Relaxed crystal structures

KCrF3 (C2/m), relaxed in PBE:
{"group": "C2/m", "cell": {"a": 7.921, "b": 8.85, "c": 5.913, "beta": 132.24}, "sites": [["K", "4g", 0, 0.2479, 0], ["Cr", "2c", 0, 0, 0.5], ["Cr", "2d", 0, 0.5, 0.5], ["F", "4h", 0, 0.2233, 0.5], ["F", "4i", 0.2108, 0, 0.4217], ["F", "4i", 0.3136, 0, 0.0547]]}

KVF3 (P63/mmc), relaxed in PBE:
{"group": "P6_3/mmc", "cell": {"a": 6.019, "c": 5.049}, "sites": [["K", "2d", "1/3", "2/3", 0.75], ["V", "2a", 0, 0, 0], ["F", "6h", 0.1585, 0.317, 0.25]]}

KVF3 (P63/m), relaxed in PBE:
{"group": "P6_3/m", "cell": {"a": 6.107, "c": 5.038}, "sites": [["K", "2d", "1/3", "2/3", 0.75], ["V", "2b", 0, 0, 0], ["F", "6h", 0.2084, 0.3076, 0.25]]}

KVF3 (P-1), relaxed in PBE:
{"group": "P-1", "cell": {"a": 6.333, "b": 6.039, "c": 5.22, "alpha": 89.27, "beta": 77.58, "gamma": 117.47}, "sites": [["K", "2i", 0.6556, 0.3249, 0.7134], ["V", "1a", 0, 0, 0], ["V", "1b", 0, 0, 0.5], ["F", "2i", 0.2907, 0.2092, 0.1704], ["F", "2i", 0.7792, 0.0737, 0.3074], ["F", "2i", 0.9246, 0.7015, 0.279]]}

KMnFeF6 (F-43m), relaxed in PBE:
{"group": "F-43m", "cell": {"a": 8.124}, "sites": [["K", "4c", 0.25, 0.25, 0.25], ["Fe", "4a", 0, 0, 0], ["Mn", "4b", 0.5, 0.5, 0.5], ["F", "24f", 0.2447, 0, 0]]}
